Relaxed structures from a DFT study of CH3 adsorbed on Si(100)-(2×1), with one H on each dimer atom

They can include metastable forms and reference structures, such as a clean host or a free molecule. Learned potentials proposed many of the starting structures, and made any amorphous part.

A slab (CH27Si56, net moment 1 μB), relaxed in r2SCAN+rVV10 with the first 32 atoms held:
84
Lattice="10.8715 0 0 0 10.8715 0 0 0 27" pbc="T T F"
H 0.806 0.806 5.006
H 6.239 0.804 5
H 1.912 1.912 5.006
H 7.35 1.914 5
H 3.524 3.524 5.006
H 8.957 3.522 5
H 4.63 4.63 5.006
H 10.068 4.632 5
H 0.804 6.239 5
H 6.242 6.242 5.006
H 7.348 7.348 5.006
H 1.914 7.35 5
H 3.522 8.957 5
H 8.959 8.959 5.006
H 4.632 10.068 5
H 10.066 10.066 5.006
Si 0 0 5.928
Si 5.436 0 5.928
Si 2.718 2.718 5.928
Si 8.154 2.718 5.928
Si 0 5.436 5.928
Si 5.436 5.436 5.928
Si 2.718 8.154 5.928
Si 8.154 8.154 5.928
Si 4.077 1.359 7.287
Si 9.513 1.359 7.287
Si 1.359 4.077 7.287
Si 6.795 4.077 7.287
Si 4.077 6.795 7.287
Si 9.513 6.795 7.287
Si 1.359 9.513 7.287
Si 6.795 9.513 7.287
Si 8.13 0.024 8.644
Si 5.462 2.692 8.647
Si 10.867 2.734 8.644
Si 8.159 5.419 8.641
Si 2.693 5.461 8.645
Si 0.024 8.131 8.643
Si 5.42 8.159 8.644
Si 2.735 10.867 8.641
Si 4.077 4.077 9.918
Si 9.513 9.513 9.916
Si 1.387 1.383 9.96
Si 9.506 4.073 10.039
Si 6.771 6.768 9.959
Si 4.082 9.52 10.039
Si 6.797 1.358 10.089
Si 1.358 6.796 10.085
Si 0.004 0.005 11.232
Si 8.149 8.15 11.232
Si 2.761 2.753 11.297
Si 5.402 5.393 11.297
Si 10.835 5.428 11.447
Si 2.726 8.191 11.446
Si 8.176 2.731 11.461
Si 5.423 10.849 11.461
Si 9.589 1.283 12.72
Si 1.381 4.017 12.719
Si 4.137 6.773 12.719
Si 9.432 6.865 12.716
Si 6.872 9.437 12.72
Si 1.289 9.593 12.716
Si 4.036 1.411 12.75
Si 6.744 4.118 12.75
Si 2.213 0.505 13.948
Si 0.501 2.206 13.949
Si 7.648 5.941 13.948
Si 5.948 7.653 13.949
Si 10.376 8.65 13.928
Si 8.673 10.353 13.933
Si 2.716 5.438 13.972
Si 5.593 2.561 14.094
H 6.637 1.518 14.348
H 1.959 6.195 15.017
H 2.567 0.118 15.347
H 0.122 2.581 15.345
H 8.035 5.588 15.348
H 5.573 8.032 15.344
H 10.75 8.276 15.323
H 8.315 10.71 15.337
H 4.242 3.901 15.724
C 5.017 3.136 15.787
H 4.62 2.286 16.346
H 5.863 3.547 16.342

A slab (CH27Si56, net moment 1 μB), relaxed in r2SCAN+rVV10 with the first 32 atoms held:
84
Lattice="10.8715 0 0 0 10.8715 0 0 0 27" pbc="T T F"
H 0.806 0.806 5.006
H 6.239 0.804 5
H 1.912 1.912 5.006
H 7.35 1.914 5
H 3.524 3.524 5.006
H 8.957 3.522 5
H 4.63 4.63 5.006
H 10.068 4.632 5
H 0.804 6.239 5
H 6.242 6.242 5.006
H 7.348 7.348 5.006
H 1.914 7.35 5
H 3.522 8.957 5
H 8.959 8.959 5.006
H 4.632 10.068 5
H 10.066 10.066 5.006
Si 0 0 5.928
Si 5.436 0 5.928
Si 2.718 2.718 5.928
Si 8.154 2.718 5.928
Si 0 5.436 5.928
Si 5.436 5.436 5.928
Si 2.718 8.154 5.928
Si 8.154 8.154 5.928
Si 4.077 1.359 7.287
Si 9.513 1.359 7.287
Si 1.359 4.077 7.287
Si 6.795 4.077 7.287
Si 4.077 6.795 7.287
Si 9.513 6.795 7.287
Si 1.359 9.513 7.287
Si 6.795 9.513 7.287
Si 8.128 0.026 8.643
Si 5.46 2.694 8.644
Si 10.87 2.734 8.643
Si 8.164 5.418 8.643
Si 2.692 5.462 8.646
Si 0.022 8.132 8.643
Si 5.42 8.156 8.643
Si 2.736 10.862 8.644
Si 4.076 4.077 9.918
Si 9.511 9.515 9.915
Si 1.387 1.381 9.958
Si 9.524 4.083 10.044
Si 6.773 6.767 9.957
Si 4.071 9.502 10.044
Si 6.794 1.36 10.085
Si 1.355 6.8 10.086
Si 0 0.009 11.231
Si 8.145 8.155 11.23
Si 2.753 2.759 11.295
Si 5.396 5.4 11.294
Si 8.184 2.735 11.445
Si 5.419 10.842 11.445
Si 10.848 5.438 11.466
Si 2.717 8.178 11.465
Si 9.588 1.299 12.711
Si 4.025 1.393 12.728
Si 1.405 4.039 12.738
Si 6.762 4.129 12.728
Si 4.116 6.749 12.736
Si 9.427 6.877 12.723
Si 6.855 9.438 12.711
Si 1.277 9.598 12.723
Si 2.207 0.51 13.95
Si 0.502 2.219 13.941
Si 7.644 5.947 13.949
Si 5.935 7.652 13.94
Si 10.331 8.694 13.923
Si 8.636 10.39 13.916
Si 5.535 2.619 14.009
Si 2.857 5.298 14.088
H 3.853 4.301 14.627
H 6.468 1.686 14.723
H 1.299 6.874 15.227
H 2.57 0.128 15.347
H 0.117 2.579 15.34
H 8.026 5.585 15.347
H 5.575 8.037 15.338
H 10.661 8.362 15.341
H 8.28 10.745 15.321
C 2.033 6.137 15.549
H 1.522 5.399 16.172
H 2.781 6.647 16.159

A slab (CH27Si56, net moment 1 μB), relaxed in r2SCAN+rVV10 with the first 32 atoms held:
84
Lattice="10.8715 0 0 0 10.8715 0 0 0 27" pbc="T T F"
H 0.806 0.806 5.006
H 6.239 0.804 5
H 1.912 1.912 5.006
H 7.35 1.914 5
H 3.524 3.524 5.006
H 8.957 3.522 5
H 4.63 4.63 5.006
H 10.068 4.632 5
H 0.804 6.239 5
H 6.242 6.242 5.006
H 7.348 7.348 5.006
H 1.914 7.35 5
H 3.522 8.957 5
H 8.959 8.959 5.006
H 4.632 10.068 5
H 10.066 10.066 5.006
Si 0 0 5.928
Si 5.436 0 5.928
Si 2.718 2.718 5.928
Si 8.154 2.718 5.928
Si 0 5.436 5.928
Si 5.436 5.436 5.928
Si 2.718 8.154 5.928
Si 8.154 8.154 5.928
Si 4.077 1.359 7.287
Si 9.513 1.359 7.287
Si 1.359 4.077 7.287
Si 6.795 4.077 7.287
Si 4.077 6.795 7.287
Si 9.513 6.795 7.287
Si 1.359 9.513 7.287
Si 6.795 9.513 7.287
Si 8.13 0.024 8.642
Si 5.458 2.696 8.644
Si 10.849 2.742 8.643
Si 8.178 5.413 8.644
Si 2.694 5.459 8.643
Si 0.022 8.13 8.643
Si 5.415 8.175 8.646
Si 2.742 10.848 8.644
Si 1.36 1.361 9.916
Si 4.075 4.077 9.918
Si 6.798 6.793 9.923
Si 9.512 9.514 9.916
Si 6.795 1.361 10.082
Si 9.514 4.078 10.085
Si 1.357 6.793 10.083
Si 4.078 9.511 10.084
Si 0.001 0.001 11.227
Si 2.717 2.719 11.234
Si 5.436 5.437 11.237
Si 8.154 8.154 11.239
Si 5.438 0.002 11.482
Si 8.158 2.716 11.483
Si 0.004 5.432 11.489
Si 2.716 8.151 11.481
Si 9.593 1.281 12.722
Si 4.002 1.435 12.721
Si 1.437 3.996 12.733
Si 6.721 4.143 12.725
Si 4.148 6.717 12.725
Si 9.447 6.871 12.731
Si 6.872 9.442 12.725
Si 1.283 9.589 12.716
Si 2.216 0.5 13.937
Si 0.513 2.199 13.944
Si 4.929 3.22 13.945
Si 3.229 4.926 13.948
Si 7.627 5.961 13.891
Si 5.934 7.655 13.939
Si 10.369 8.669 13.944
Si 8.663 10.367 13.943
H 2.594 0.119 15.331
H 0.14 2.553 15.344
H 5.307 2.841 15.338
H 2.858 5.305 15.344
H 5.559 8.03 15.335
H 10.756 8.308 15.338
H 8.288 10.747 15.337
H 10.833 5.416 15.445
H 9.625 4.57 16.436
C 10.461 5.266 16.459
H 10.132 6.22 16.865
H 0.388 4.857 17.076

A slab (CH27Si56, net moment 1 μB), relaxed in r2SCAN+rVV10 with the first 32 atoms held:
84
Lattice="10.8715 0 0 0 10.8715 0 0 0 27" pbc="T T F"
H 0.806 0.806 5.006
H 6.239 0.804 5
H 1.912 1.912 5.006
H 7.35 1.914 5
H 3.524 3.524 5.006
H 8.957 3.522 5
H 4.63 4.63 5.006
H 10.068 4.632 5
H 0.804 6.239 5
H 6.242 6.242 5.006
H 7.348 7.348 5.006
H 1.914 7.35 5
H 3.522 8.957 5
H 8.959 8.959 5.006
H 4.632 10.068 5
H 10.066 10.066 5.006
Si 0 0 5.928
Si 5.436 0 5.928
Si 2.718 2.718 5.928
Si 8.154 2.718 5.928
Si 0 5.436 5.928
Si 5.436 5.436 5.928
Si 2.718 8.154 5.928
Si 8.154 8.154 5.928
Si 4.077 1.359 7.287
Si 9.513 1.359 7.287
Si 1.359 4.077 7.287
Si 6.795 4.077 7.287
Si 4.077 6.795 7.287
Si 9.513 6.795 7.287
Si 1.359 9.513 7.287
Si 6.795 9.513 7.287
Si 8.13 0.025 8.644
Si 5.457 2.697 8.646
Si 10.85 2.74 8.644
Si 8.178 5.412 8.642
Si 2.695 5.46 8.644
Si 0.024 8.131 8.643
Si 5.413 8.176 8.643
Si 2.742 10.848 8.643
Si 1.36 1.357 9.918
Si 4.075 4.08 9.923
Si 6.796 6.794 9.917
Si 9.514 9.514 9.916
Si 6.793 1.36 10.084
Si 9.514 4.077 10.082
Si 1.36 6.796 10.085
Si 4.076 9.511 10.083
Si 0.001 -0.001 11.234
Si 2.719 2.718 11.237
Si 5.436 5.436 11.239
Si 8.155 8.155 11.228
Si 8.156 2.72 11.482
Si 10.869 5.44 11.483
Si 2.715 8.157 11.489
Si 5.433 10.87 11.482
Si 9.588 1.284 12.722
Si 3.999 1.43 12.726
Si 1.425 4.003 12.726
Si 6.724 4.153 12.725
Si 4.153 6.729 12.731
Si 9.434 6.875 12.723
Si 6.871 9.437 12.717
Si 1.278 9.59 12.733
Si 2.208 0.51 13.948
Si 0.503 2.21 13.945
Si 4.937 3.216 13.94
Si 3.243 4.909 13.891
Si 7.649 5.944 13.943
Si 5.951 7.651 13.944
Si 10.353 8.666 13.945
Si 8.654 10.369 13.938
H 2.587 0.139 15.344
H 0.123 2.588 15.339
H 5.312 2.841 15.335
H 8.029 5.569 15.337
H 5.589 8.038 15.338
H 10.708 8.293 15.344
H 8.273 10.747 15.331
H 2.698 8.104 15.471
H 1.853 6.888 16.453
C 2.551 7.723 16.482
H 3.505 7.388 16.882
H 2.146 8.516 17.108

A slab (CH27Si56, net moment 1 μB), relaxed in r2SCAN+rVV10 with the first 32 atoms held:
84
Lattice="10.8715 0 0 0 10.8715 0 0 0 27" pbc="T T F"
H 0.806 0.806 5.006
H 6.239 0.804 5
H 1.912 1.912 5.006
H 7.35 1.914 5
H 3.524 3.524 5.006
H 8.957 3.522 5
H 4.63 4.63 5.006
H 10.068 4.632 5
H 0.804 6.239 5
H 6.242 6.242 5.006
H 7.348 7.348 5.006
H 1.914 7.35 5
H 3.522 8.957 5
H 8.959 8.959 5.006
H 4.632 10.068 5
H 10.066 10.066 5.006
Si 0 0 5.928
Si 5.436 0 5.928
Si 2.718 2.718 5.928
Si 8.154 2.718 5.928
Si 0 5.436 5.928
Si 5.436 5.436 5.928
Si 2.718 8.154 5.928
Si 8.154 8.154 5.928
Si 4.077 1.359 7.287
Si 9.513 1.359 7.287
Si 1.359 4.077 7.287
Si 6.795 4.077 7.287
Si 4.077 6.795 7.287
Si 9.513 6.795 7.287
Si 1.359 9.513 7.287
Si 6.795 9.513 7.287
Si 8.13 0.025 8.643
Si 5.457 2.697 8.646
Si 10.85 2.74 8.644
Si 8.177 5.412 8.642
Si 2.695 5.46 8.644
Si 0.024 8.131 8.643
Si 5.413 8.176 8.643
Si 2.742 10.848 8.643
Si 1.36 1.357 9.919
Si 4.075 4.08 9.922
Si 6.795 6.794 9.916
Si 9.514 9.514 9.915
Si 6.793 1.36 10.084
Si 9.514 4.076 10.081
Si 1.361 6.797 10.085
Si 4.077 9.512 10.083
Si 2.72 2.718 11.237
Si 5.436 5.436 11.239
Si 8.155 8.155 11.227
Si 0.001 10.87 11.234
Si 8.156 2.719 11.482
Si 10.87 5.44 11.481
Si 2.716 8.158 11.489
Si 5.434 10.87 11.483
Si 9.588 1.283 12.722
Si 4 1.431 12.726
Si 1.425 4.003 12.724
Si 6.724 4.153 12.725
Si 4.154 6.73 12.732
Si 9.435 6.874 12.72
Si 6.873 9.436 12.718
Si 1.28 9.591 12.733
Si 2.207 0.513 13.948
Si 0.502 2.212 13.944
Si 4.936 3.218 13.94
Si 3.241 4.911 13.891
Si 7.652 5.943 13.941
Si 5.954 7.649 13.944
Si 10.356 8.663 13.943
Si 8.657 10.367 13.939
H 2.583 0.146 15.345
H 0.122 2.591 15.337
H 5.311 2.844 15.336
H 8.032 5.568 15.335
H 5.597 8.032 15.341
H 10.716 8.282 15.34
H 8.277 10.745 15.333
H 2.673 8.154 15.47
C 2.841 8.005 16.537
H 3.31 7.035 16.693
H 3.492 8.791 16.912
H 1.886 8.039 17.059
